Relaxed crystal structures

Hf5MoSi4 (P4/m), relaxed in r2SCAN:
{"group": "P4/m", "cell": {"a": 6.824, "c": 3.698}, "sites": [["Hf", "1a", 0, 0, 0], ["Hf", "4k", 0.1809, 0.3321, 0.5], ["Mo", "1c", 0.5, 0.5, 0], ["Si", "4j", 0.1262, 0.624, 0]]}

Hf6GaSb2 (P-62m), relaxed in r2SCAN:
{"group": "P-62m", "cell": {"a": 7.505, "c": 3.879}, "sites": [["Hf", "3f", 0.4, 0, 0], ["Hf", "3g", 0.7567, 0, 0.5], ["Ga", "1a", 0, 0, 0], ["Sb", "2d", "1/3", "2/3", 0.5]]}

HfIrCu (Cmcm), relaxed in r2SCAN:
{"group": "Cmcm", "cell": {"a": 4.195, "b": 9.071, "c": 5.046}, "sites": [["Hf", "4c", 0, 0.2878, 0.25], ["Ir", "4c", 0, 0.5998, 0.25], ["Cu", "4a", 0, 0, 0]]}
